Relaxed structures from a DFT study of CF4 adsorbed on fluorinated α-Al2O3(0001), with 15.3 bridging F per nm²

They can include metastable forms and reference structures, such as a clean host or a free molecule. Learned potentials proposed many of the starting structures, and made any amorphous part.

The free adsorbate (CF4), relaxed in r2SCAN+rVV10:
5
CF4
C 0 0 0
F 0.032 0.92 0.951
F -0.32 -1.17 0.529
F -0.903 0.335 -0.909
F 1.191 -0.085 -0.572

A slab (Al42CF46O42), relaxed in r2SCAN+rVV10 with the first 28 atoms held:
131
Lattice="12.5758 0 0 -6.2879 10.891 0 0 0 23" pbc="T T F"
F 10.91 0.639 5
F 1.387 1.123 5.001
F 3.873 1.349 5.001
F 6.419 2.195 5.001
F 9.472 2.679 5
F -0.618 2.905 5
F 1.928 3.751 5
F 4.981 4.235 5
F 7.466 4.461 5
F -2.563 5.307 5
F 0.489 5.791 5
F 2.975 6.017 5
F 5.521 6.863 5
F -4.002 7.347 5
F -1.516 7.573 5
F 1.03 8.419 5.001
F 4.082 8.903 5
F 6.568 9.129 5
F -3.462 9.975 5
F -0.409 10.459 5
F 2.077 10.684 5
Al 5.391 1.038 5.824
Al 0.899 2.593 5.824
Al 8.984 4.149 5.824
Al 4.492 5.705 5.824
Al 0.001 7.261 5.824
Al -4.49 8.817 5.824
Al 3.594 10.373 5.824
Al 2.696 0.519 6.153
Al 10.78 2.075 6.152
Al 6.289 3.631 6.153
Al 1.797 5.186 6.152
Al -2.694 6.742 6.152
Al 5.391 8.298 6.152
Al 0.899 9.854 6.152
O 4.28 0.076 7.066
O 6.779 0.556 7.066
O 9.605 0.924 7.066
O -0.212 1.632 7.066
O 2.287 2.112 7.066
O 5.114 2.48 7.066
O 7.873 3.188 7.066
O 10.371 3.668 7.066
O 0.622 4.036 7.066
O 3.381 4.744 7.066
O 5.88 5.224 7.066
O 8.707 5.591 7.065
O -1.11 6.3 7.066
O 1.389 6.78 7.066
O 4.215 7.148 7.066
O 6.975 7.856 7.065
O -3.103 8.335 7.065
O -0.276 8.704 7.066
O 2.483 9.412 7.066
O 4.982 9.891 7.066
O -4.768 10.259 7.066
Al 0.001 0 7.881
Al 8.085 1.556 7.881
Al 3.594 3.112 7.881
Al -0.897 4.668 7.88
Al 7.187 6.224 7.88
Al 2.696 7.78 7.881
Al -1.796 9.335 7.88
Al 5.391 1.038 8.426
Al 0.899 2.593 8.426
Al 8.983 4.149 8.425
Al 4.492 5.705 8.426
Al 0.001 7.261 8.425
Al -4.491 8.817 8.425
Al 3.594 10.373 8.426
O 8.362 0.113 9.242
O 11.189 0.482 9.242
O 1.113 0.961 9.242
O 3.87 1.669 9.241
O 6.697 2.038 9.242
O 9.197 2.517 9.242
O -0.621 3.224 9.242
O 2.206 3.594 9.242
O 4.706 4.073 9.242
O 7.464 4.78 9.242
O -2.286 5.149 9.241
O 0.214 5.629 9.241
O 2.972 6.336 9.242
O 5.799 6.706 9.241
O 8.299 7.184 9.24
O -1.519 7.892 9.24
O 1.307 8.262 9.242
O 3.807 8.741 9.242
O 6.565 9.448 9.242
O -3.184 9.819 9.24
O -0.683 10.297 9.241
Al 2.696 0.519 10.162
Al 10.78 2.075 10.163
Al 6.289 3.631 10.163
Al 1.797 5.186 10.163
Al -2.694 6.741 10.158
Al 5.39 8.298 10.163
Al 0.899 9.854 10.163
Al 0.002 0 10.477
Al 8.085 1.556 10.476
Al 3.594 3.112 10.476
Al -0.898 4.668 10.476
Al 7.187 6.224 10.476
Al 2.696 7.779 10.476
Al -1.795 9.338 10.474
F 7.056 0.401 11.311
F 9.6 1.243 11.311
F -0.485 1.468 11.311
F 2.565 1.957 11.31
F 5.109 2.799 11.31
F 7.6 3.024 11.311
F -1.926 3.513 11.31
F 0.617 4.355 11.311
F 3.108 4.581 11.31
F 6.159 5.069 11.311
F 8.702 5.913 11.311
F -1.384 6.138 11.308
F 1.667 6.625 11.31
F 4.21 7.466 11.31
F 6.7 7.692 11.309
F -2.83 8.182 11.3
F -0.283 9.021 11.311
F 2.209 9.247 11.311
F 5.26 9.736 11.311
F -4.771 10.577 11.312
F -2.28 10.807 11.307
F -4.358 8.313 13.746
F -2.426 9.28 13.877
F -2.567 7.123 13.981
C -3.16 8.261 14.305
F -3.284 8.335 15.621

A slab (Al42CF46O42), relaxed in r2SCAN+rVV10 with the first 28 atoms held:
131
Lattice="12.5758 0 0 -6.2879 10.891 0 0 0 23" pbc="T T F"
F 10.91 0.639 5
F 1.387 1.123 5.001
F 3.873 1.349 5.001
F 6.419 2.195 5.001
F 9.472 2.679 5
F -0.618 2.905 5
F 1.928 3.751 5
F 4.981 4.235 5
F 7.466 4.461 5
F -2.563 5.307 5
F 0.489 5.791 5
F 2.975 6.017 5
F 5.521 6.863 5
F -4.002 7.347 5
F -1.516 7.573 5
F 1.03 8.419 5.001
F 4.082 8.903 5
F 6.568 9.129 5
F -3.462 9.975 5
F -0.409 10.459 5
F 2.077 10.684 5
Al 5.391 1.038 5.824
Al 0.899 2.593 5.824
Al 8.984 4.149 5.824
Al 4.492 5.705 5.824
Al 0.001 7.261 5.824
Al -4.49 8.817 5.824
Al 3.594 10.373 5.824
Al 2.696 0.519 6.153
Al 10.78 2.075 6.152
Al 6.289 3.631 6.153
Al 1.797 5.186 6.152
Al -2.694 6.742 6.152
Al 5.391 8.298 6.152
Al 0.899 9.854 6.153
O 4.28 0.076 7.066
O 6.778 0.556 7.066
O 9.605 0.924 7.066
O -0.212 1.632 7.066
O 2.287 2.112 7.066
O 5.114 2.48 7.066
O 7.873 3.188 7.066
O 10.371 3.668 7.066
O 0.622 4.036 7.066
O 3.381 4.744 7.066
O 5.88 5.224 7.066
O 8.707 5.592 7.066
O -1.11 6.3 7.066
O 1.388 6.78 7.066
O 4.215 7.147 7.066
O 6.975 7.856 7.066
O -3.103 8.336 7.066
O -0.276 8.704 7.066
O 2.483 9.412 7.066
O 4.982 9.891 7.066
O -4.767 10.259 7.066
Al 0.001 0 7.881
Al 8.085 1.556 7.881
Al 3.594 3.112 7.881
Al -0.897 4.668 7.881
Al 7.187 6.224 7.881
Al 2.696 7.78 7.88
Al -1.795 9.336 7.881
Al 5.39 1.038 8.426
Al 0.899 2.593 8.426
Al 8.984 4.149 8.426
Al 4.492 5.705 8.425
Al 0.001 7.261 8.426
Al -4.49 8.817 8.425
Al 3.594 10.373 8.425
O 8.362 0.113 9.242
O 11.189 0.482 9.242
O 1.112 0.961 9.242
O 3.87 1.669 9.242
O 6.697 2.039 9.242
O 9.197 2.517 9.242
O -0.621 3.224 9.242
O 2.206 3.594 9.242
O 4.706 4.073 9.242
O 7.463 4.78 9.242
O -2.286 5.15 9.242
O 0.214 5.628 9.241
O 2.971 6.336 9.24
O 5.8 6.706 9.24
O 8.299 7.185 9.242
O -1.519 7.892 9.242
O 1.307 8.262 9.242
O 3.807 8.741 9.24
O 6.566 9.448 9.241
O -3.184 9.818 9.242
O -0.684 10.296 9.242
Al 2.696 0.519 10.163
Al 10.78 2.075 10.163
Al 6.289 3.631 10.163
Al 1.797 5.186 10.162
Al -2.694 6.742 10.163
Al 5.392 8.299 10.158
Al 0.899 9.854 10.164
Al 0 0 10.477
Al 8.085 1.556 10.477
Al 3.594 3.113 10.477
Al -0.898 4.668 10.476
Al 7.187 6.223 10.476
Al 2.693 7.779 10.475
Al -1.796 9.335 10.477
F 7.057 0.401 11.311
F 9.6 1.243 11.311
F -0.486 1.468 11.311
F 2.565 1.957 11.311
F 5.108 2.799 11.312
F 7.6 3.025 11.311
F -1.926 3.513 11.311
F 0.617 4.354 11.311
F 3.108 4.582 11.312
F 6.158 5.069 11.31
F 8.701 5.91 11.311
F -1.383 6.136 11.311
F 1.665 6.624 11.309
F 4.213 7.461 11.3
F 6.7 7.691 11.311
F -2.824 8.181 11.311
F -0.281 9.022 11.311
F 2.211 9.247 11.311
F 5.259 9.734 11.309
F -4.773 10.577 11.311
F -2.282 10.804 11.311
F 4.648 5.992 13.742
F 3.041 7.435 13.878
F 5.1 8.092 13.992
C 4.257 7.122 14.307
F 4.23 6.971 15.622

A slab (Al42CF46O42), relaxed in r2SCAN+rVV10 with the first 28 atoms held:
131
Lattice="12.5758 0 0 -6.2879 10.891 0 0 0 23" pbc="T T F"
F 10.91 0.639 5
F 1.387 1.123 5.001
F 3.873 1.349 5.001
F 6.419 2.195 5.001
F 9.472 2.679 5
F -0.618 2.905 5
F 1.928 3.751 5
F 4.981 4.235 5
F 7.466 4.461 5
F -2.563 5.307 5
F 0.489 5.791 5
F 2.975 6.017 5
F 5.521 6.863 5
F -4.002 7.347 5
F -1.516 7.573 5
F 1.03 8.419 5.001
F 4.082 8.903 5
F 6.568 9.129 5
F -3.462 9.975 5
F -0.409 10.459 5
F 2.077 10.684 5
Al 5.391 1.038 5.824
Al 0.899 2.593 5.824
Al 8.984 4.149 5.824
Al 4.492 5.705 5.824
Al 0.001 7.261 5.824
Al -4.49 8.817 5.824
Al 3.594 10.373 5.824
Al 2.696 0.519 6.153
Al 10.78 2.075 6.152
Al 6.289 3.631 6.152
Al 1.797 5.186 6.152
Al -2.694 6.742 6.152
Al 5.391 8.298 6.152
Al 0.899 9.854 6.152
O 4.28 0.076 7.066
O 6.778 0.556 7.066
O 9.605 0.924 7.066
O -0.212 1.632 7.066
O 2.287 2.112 7.066
O 5.113 2.48 7.066
O 7.873 3.188 7.066
O 10.371 3.668 7.066
O 0.622 4.035 7.065
O 3.381 4.744 7.065
O 5.88 5.224 7.066
O 8.706 5.591 7.066
O -1.11 6.3 7.066
O 1.388 6.78 7.065
O 4.215 7.148 7.065
O 6.975 7.855 7.066
O -3.103 8.335 7.066
O -0.277 8.704 7.066
O 2.483 9.412 7.066
O 4.981 9.891 7.066
O -4.768 10.259 7.066
Al 0.001 0 7.881
Al 8.085 1.556 7.881
Al 3.594 3.112 7.881
Al -0.898 4.668 7.881
Al 7.187 6.223 7.881
Al 2.696 7.779 7.88
Al -1.796 9.335 7.881
Al 5.39 1.037 8.425
Al 0.899 2.593 8.425
Al 8.983 4.149 8.426
Al 4.492 5.705 8.425
Al 0 7.261 8.425
Al -4.491 8.816 8.425
Al 3.594 10.372 8.425
O 8.361 0.113 9.241
O 11.188 0.482 9.241
O 1.112 0.96 9.24
O 3.87 1.668 9.242
O 6.697 2.039 9.242
O 9.197 2.517 9.241
O -0.621 3.224 9.242
O 2.205 3.594 9.241
O 4.705 4.072 9.241
O 7.463 4.78 9.241
O -2.286 5.15 9.241
O 0.213 5.629 9.24
O 2.971 6.337 9.239
O 5.799 6.706 9.241
O 8.299 7.184 9.241
O -1.52 7.892 9.241
O 1.307 8.262 9.241
O 3.807 8.74 9.241
O 6.564 9.447 9.241
O -3.184 9.817 9.241
O -0.684 10.296 9.241
Al 2.694 0.518 10.162
Al 10.78 2.074 10.162
Al 6.288 3.631 10.163
Al 1.796 5.188 10.158
Al -2.694 6.742 10.162
Al 5.39 8.297 10.163
Al 0.899 9.854 10.162
Al 0 -0.001 10.475
Al 8.085 1.556 10.475
Al 3.593 3.11 10.476
Al -0.897 4.667 10.476
Al 7.187 6.223 10.476
Al 2.695 7.78 10.475
Al -1.796 9.335 10.476
F 7.056 0.401 11.31
F 9.599 1.243 11.31
F -0.485 1.468 11.31
F 2.56 1.956 11.306
F 5.107 2.8 11.313
F 7.599 3.024 11.31
F -1.926 3.513 11.31
F 0.619 4.355 11.31
F 3.111 4.586 11.301
F 6.158 5.069 11.31
F 8.702 5.91 11.31
F -1.383 6.136 11.31
F 1.665 6.625 11.307
F 4.209 7.464 11.31
F 6.701 7.692 11.31
F -2.825 8.18 11.31
F -0.281 9.021 11.31
F 2.21 9.248 11.31
F 5.258 9.736 11.31
F -4.774 10.577 11.31
F -2.283 10.804 11.31
F 3.124 3.33 13.85
F 4.458 5.033 13.828
F 2.322 5.335 13.988
C 3.331 4.55 14.327
F 3.421 4.494 15.647
